Relaxed structures: Fm-3m SrF2(111) on Pnma SrY2O4(001)

5 cells of SrF2(111) on 2 of SrY2O4(001), with [1-21] along [010]; the film is strained by −1.7% and −3.7% in the plane and +2.6% along its normal. The learned potential PET-MAD placed the film on the substrate, for up to three pairs of terminations. DFT then relaxed up to 6 Å on each side of the interface, with the rest of the substrate held and the rest of the film rigid, and the same atoms of each slab alone.

The interface (60 F, 64 O, 46 Sr and 32 Y atoms), relaxed in r2SCAN+rVV10:
202
Lattice="-6.8076 0 0 -3.4038 -10.0304 0 0 0 56" pbc="T T F"
O -5.955 -0.317 6.506
O -2.552 -0.317 6.506
O -7.659 -7.224 7.092
O -4.255 -7.224 7.092
Sr -5.958 -2.511 7.26
Sr -2.555 -2.511 7.26
Y -7.658 -9.407 7.434
Y -4.254 -9.407 7.434
Y -5.956 -6.036 7.644
Y -2.553 -6.036 7.644
O -7.663 -4.363 7.74
O -4.259 -4.363 7.74
O -4.256 -1.494 8.762
O -0.852 -1.494 8.762
O -9.361 -8.844 9.127
O -5.958 -8.844 9.127
O -5.958 -5.775 9.79
O -2.554 -5.775 9.79
Y -7.66 -4.23 10.187
Y -4.256 -4.23 10.187
Y -5.956 -0.794 10.198
Y -2.552 -0.794 10.198
Sr -7.659 -7.63 10.58
Sr -4.255 -7.63 10.58
O -5.958 -2.952 10.99
O -2.554 -2.952 10.99
O -4.255 -0.149 11.432
O -0.851 -0.149 11.432
O -7.659 -5.164 12.23
O -4.255 -5.164 12.23
O -9.361 -7.908 12.715
O -5.957 -7.908 12.715
Sr -7.659 -2.53 13.02
Sr -4.255 -2.53 13.02
Y -7.659 -9.252 13.474
Y -4.255 -9.252 13.474
Y -5.957 -5.788 13.488
Y -2.553 -5.788 13.488
O -5.957 -0.751 13.88
O -2.553 -0.751 13.88
O -5.957 -3.746 14.57
O -2.553 -3.746 14.57
O -7.659 -6.284 15.035
O -4.255 -6.284 15.035
O -7.659 -9.28 15.725
O -4.255 -9.28 15.725
Y -7.659 -4.243 16.117
Y -4.255 -4.243 16.117
Y -5.957 -0.778 16.132
Y -2.553 -0.778 16.132
Sr -5.957 -7.5 16.586
Sr -2.553 -7.5 16.586
O -4.255 -2.122 16.89
O -0.851 -2.122 16.89
O -5.957 -4.866 17.376
O -2.553 -4.866 17.376
O -9.361 -9.882 18.174
O -5.957 -9.882 18.174
O -7.659 -7.137 18.659
O -4.255 -7.137 18.659
Sr -5.957 -2.485 18.964
Sr -2.553 -2.485 18.964
Y -7.659 -9.258 19.432
Y -4.255 -9.258 19.432
Y -5.957 -5.794 19.418
Y -2.553 -5.794 19.418
O -7.659 -4.264 19.825
O -4.255 -4.264 19.825
O -4.255 -1.269 20.515
O -0.851 -1.269 20.515
O -9.361 -8.762 20.98
O -5.957 -8.762 20.98
O -5.957 -5.766 21.669
O -2.553 -5.766 21.669
Y -7.659 -4.237 22.076
Y -4.255 -4.237 22.076
Y -5.957 -0.772 22.062
Y -2.553 -0.772 22.062
Sr -7.659 -7.545 22.53
Sr -4.255 -7.545 22.53
O -5.957 -2.893 22.835
O -2.553 -2.893 22.835
O -4.255 -0.149 23.32
O -0.851 -0.149 23.32
O -7.654 -5.182 24.081
O -4.237 -5.185 24.08
O -9.373 -7.935 24.619
O -5.968 -7.939 24.609
Sr -4.261 -2.549 24.926
Sr -0.865 -2.549 24.933
Y -5.944 -5.783 25.323
Y -2.539 -5.78 25.331
Y -7.684 -9.268 25.37
Y -4.272 -9.265 25.374
O -5.985 -0.783 25.775
O -2.582 -0.751 25.812
O -5.941 -3.785 26.432
O -2.544 -3.79 26.401
O -7.599 -6.322 26.842
O -4.266 -6.314 26.853
O -7.741 -9.312 27.673
O -4.261 -9.294 27.674
Y -7.598 -4.264 28.02
Y -4.194 -4.283 28.001
Y -6.034 -0.906 27.991
Y -2.631 -0.83 28.026
Sr -5.959 -7.486 28.307
Sr -9.323 -7.434 28.297
O -0.957 -2.13 28.546
O -4.319 -2.139 28.596
O -2.485 -5.119 29.061
O -5.883 -4.93 29.364
F -5.986 -9.552 30.076
F -7.519 -7.35 30.139
F -6.236 -0.821 30.435
F -3.378 -7.46 30.553
Sr -5.203 -3.079 31.145
F -2.913 -3.144 31.078
Sr -1.986 -5.274 31.396
Sr -1.682 -1.248 31.528
Sr -8.639 -9.068 31.627
Sr -5.43 -7.203 31.658
F -7.335 -3.328 32.242
F -4.316 -5.221 32.302
F -4.053 -0.986 32.335
F -4.191 -9.172 32.472
F -7.62 -7.112 32.627
F -1.905 -5.13 34.028
F -5.227 -3.115 33.986
F -1.803 -1.205 34.014
F -8.672 -9.173 34.082
F -5.274 -7.177 34.087
Sr -4.148 -5.126 34.892
Sr -7.508 -3.185 34.882
Sr -4.118 -1.165 34.896
Sr -4.14 -9.189 34.971
Sr -7.562 -7.147 35.02
F -6.417 -9.174 35.819
F -3.013 -7.168 35.819
F -6.417 -5.162 35.819
F -3.013 -3.156 35.819
F -6.417 -1.15 35.819
F -4.123 -9.173 37.469
F -7.527 -7.167 37.469
F -4.123 -5.161 37.469
F -7.527 -3.155 37.469
F -4.123 -1.149 37.469
Sr -6.404 -9.173 38.354
Sr -3.001 -7.167 38.354
Sr -6.404 -5.161 38.354
Sr -3.001 -3.155 38.354
Sr -6.404 -1.149 38.354
F -8.686 -9.174 39.239
F -5.283 -7.168 39.239
F -1.879 -5.162 39.239
F -5.283 -3.156 39.239
F -1.879 -1.15 39.239
F -6.392 -9.173 40.889
F -2.989 -7.167 40.889
F -6.392 -5.161 40.889
F -2.989 -3.155 40.889
F -6.392 -1.149 40.889
Sr -8.674 -9.173 41.775
Sr -5.27 -7.167 41.775
Sr -1.866 -5.161 41.775
Sr -5.27 -3.155 41.775
Sr -1.866 -1.149 41.775
F -4.148 -9.174 42.659
F -7.552 -7.168 42.659
F -4.148 -5.162 42.659
F -7.552 -3.156 42.659
F -4.148 -1.15 42.659
F -8.662 -9.173 44.309
F -5.258 -7.167 44.309
F -1.854 -5.161 44.309
F -5.258 -3.155 44.309
F -1.854 -1.149 44.309
Sr -4.14 -9.173 45.197
Sr -7.544 -7.167 45.197
Sr -4.14 -5.161 45.197
Sr -7.544 -3.155 45.197
Sr -4.14 -1.149 45.197
F -6.416 -9.173 46.088
F -3.012 -7.167 46.088
F -6.416 -5.161 46.088
F -3.012 -3.155 46.088
F -6.416 -1.149 46.088
F -4.121 -9.177 47.706
F -7.525 -7.17 47.706
F -4.121 -5.164 47.706
F -7.525 -3.158 47.706
F -4.121 -1.152 47.706
Sr -6.402 -9.178 48.603
Sr -2.998 -7.172 48.603
Sr -6.402 -5.166 48.603
Sr -2.998 -3.159 48.603
Sr -6.402 -1.153 48.603
F -8.678 -9.174 49.484
F -5.274 -7.168 49.484
F -1.87 -5.162 49.484
F -5.274 -3.156 49.484
F -1.87 -1.15 49.484

The strained slab of Fm-3m SrF2(111) alone (60 F and 30 Sr atoms), relaxed in r2SCAN+rVV10:
90
Lattice="-6.8076 0 0 -3.4038 -10.0304 0 0 0 32" pbc="T T F"
F -6.418 -9.174 6.58
F -3.014 -7.167 6.581
F -6.418 -5.162 6.58
F -3.014 -3.156 6.581
F -6.417 -1.148 6.581
Sr -8.694 -9.173 7.464
Sr -5.292 -7.168 7.463
Sr -1.889 -5.161 7.464
Sr -5.292 -3.155 7.464
Sr -1.887 -1.149 7.464
F -4.169 -9.174 8.359
F -7.571 -7.166 8.358
F -4.168 -5.162 8.36
F -7.571 -3.155 8.359
F -4.166 -1.149 8.359
F -8.681 -9.171 9.976
F -5.275 -7.165 9.977
F -1.873 -5.16 9.976
F -5.276 -3.153 9.976
F -1.872 -1.148 9.977
Sr -4.155 -9.171 10.866
Sr -7.558 -7.165 10.866
Sr -4.155 -5.159 10.867
Sr -7.558 -3.153 10.867
Sr -4.154 -1.147 10.867
F -6.436 -9.171 11.755
F -3.033 -7.165 11.755
F -6.436 -5.159 11.755
F -3.033 -3.152 11.755
F -6.437 -1.146 11.755
F -4.142 -9.17 13.405
F -7.546 -7.164 13.405
F -4.142 -5.158 13.405
F -7.546 -3.152 13.405
F -4.142 -1.145 13.405
Sr -6.424 -9.17 14.29
Sr -3.02 -7.164 14.29
Sr -6.424 -5.158 14.29
Sr -3.02 -3.152 14.29
Sr -6.424 -1.146 14.29
F -8.706 -9.171 15.175
F -5.302 -7.165 15.175
F -1.898 -5.159 15.175
F -5.302 -3.152 15.175
F -1.898 -1.146 15.175
F -6.412 -9.17 16.825
F -3.008 -7.164 16.825
F -6.412 -5.158 16.825
F -3.008 -3.152 16.825
F -6.412 -1.145 16.825
Sr -8.693 -9.17 17.711
Sr -5.289 -7.164 17.711
Sr -1.885 -5.158 17.711
Sr -5.289 -3.152 17.711
Sr -1.885 -1.146 17.711
F -4.167 -9.171 18.596
F -7.571 -7.165 18.596
F -4.167 -5.159 18.596
F -7.571 -3.152 18.596
F -4.167 -1.146 18.596
F -8.681 -9.17 20.245
F -5.277 -7.164 20.245
F -1.873 -5.158 20.245
F -5.277 -3.152 20.245
F -1.873 -1.145 20.245
Sr -4.159 -9.17 21.134
Sr -7.563 -7.164 21.134
Sr -4.159 -5.158 21.134
Sr -7.563 -3.152 21.134
Sr -4.159 -1.145 21.134
F -6.435 -9.17 22.024
F -3.032 -7.163 22.024
F -6.435 -5.157 22.024
F -3.032 -3.151 22.024
F -6.435 -1.145 22.024
F -4.141 -9.173 23.643
F -7.544 -7.167 23.643
F -4.141 -5.161 23.643
F -7.544 -3.155 23.643
F -4.141 -1.149 23.643
Sr -6.422 -9.174 24.539
Sr -3.018 -7.168 24.539
Sr -6.422 -5.162 24.539
Sr -3.018 -3.156 24.539
Sr -6.422 -1.15 24.539
F -8.697 -9.171 25.42
F -5.293 -7.165 25.42
F -1.889 -5.159 25.42
F -5.293 -3.153 25.42
F -1.889 -1.147 25.42
